Relaxed structures: CdS0.9375Te0.0625/MgSe on InP(001)

Each layer is strained to the substrate's lattice, and an alloy is one quasirandom cell.

A superlattice of the two layers (Cd24Mg24S23Se24Te), relaxed in r2SCAN:
96
Lattice="8.3226 0 0 0 8.3226 0 0 0 35.7807" pbc="T T T"
Cd 0 4.165 0.75
Cd 4.161 4.167 0.739
Cd 0 8.319 0.75
Cd 4.161 8.317 0.739
S 2.086 4.17 2.219
S 6.236 4.17 2.219
S 2.086 8.313 2.219
S 6.236 8.313 2.219
Cd 2.104 2.081 3.674
Cd 6.218 2.081 3.674
Cd 2.087 6.242 3.706
Cd 6.235 6.242 3.706
S 0 2.081 5.1
S 4.161 2.081 5.175
S 0 6.242 5.172
S 4.161 6.242 5.194
Cd 0 0.036 6.596
Cd 0 4.126 6.596
Cd 4.161 0.005 6.664
Cd 4.161 4.156 6.664
S 2.052 0.043 8.102
S 6.271 0.043 8.102
S 2.052 4.119 8.102
S 6.271 4.119 8.102
Cd 1.939 6.242 9.496
Cd 6.384 6.242 9.496
Cd 2.078 2.081 9.652
Cd 6.244 2.081 9.652
S 0 2.081 11.138
S 4.161 2.081 11.136
S 0 6.242 11.143
Te 4.161 6.242 11.143
Cd 0 0.004 12.623
Cd 0 4.158 12.623
Cd 4.161 0.145 12.785
Cd 4.161 4.017 12.785
S 2.037 0.031 14.179
S 6.286 0.031 14.179
S 2.037 4.131 14.179
S 6.286 4.131 14.179
Cd 2.075 6.242 15.613
Cd 6.248 6.242 15.613
Cd 2.042 2.081 15.686
Cd 6.28 2.081 15.686
S 4.161 2.081 17.118
S 0 6.242 17.113
S 4.161 6.242 17.092
S 0 2.081 17.194
Mg 4.161 4.168 18.429
Mg 4.161 8.316 18.429
Mg 0 4.183 18.462
Mg 0 8.301 18.462
Se 2.09 4.168 19.937
Se 6.233 4.168 19.937
Se 2.09 8.316 19.937
Se 6.233 8.316 19.937
Mg 2.083 2.081 21.424
Mg 6.239 2.081 21.424
Mg 2.087 6.242 21.438
Mg 6.236 6.242 21.438
Se 0 2.081 22.923
Se 4.161 2.081 22.93
Se 0 6.242 22.93
Se 4.161 6.242 22.943
Mg 0 0.002 24.424
Mg 4.161 0.004 24.431
Mg 0 4.159 24.424
Mg 4.161 4.158 24.431
Se 2.079 0.001 25.927
Se 6.244 0.001 25.927
Se 2.079 4.16 25.927
Se 6.244 4.16 25.927
Mg 2.08 2.081 27.425
Mg 6.243 2.081 27.425
Mg 2.08 6.242 27.422
Mg 6.242 6.242 27.423
Se 0 2.081 28.924
Se 4.161 2.081 28.922
Se 0 6.242 28.922
Se 4.161 6.242 28.922
Mg 0 -0.001 30.42
Mg 4.161 0.001 30.42
Mg 0 4.162 30.42
Mg 4.161 4.161 30.42
Se 2.08 0.001 31.919
Se 6.243 0.001 31.919
Se 2.08 4.16 31.919
Se 6.243 4.16 31.919
Mg 2.079 2.081 33.42
Mg 6.243 2.081 33.42
Mg 2.079 6.242 33.413
Mg 6.244 6.242 33.413
Se 0 2.081 34.909
Se 4.161 2.081 34.902
Se 0 6.242 34.9
Se 4.161 6.242 34.89
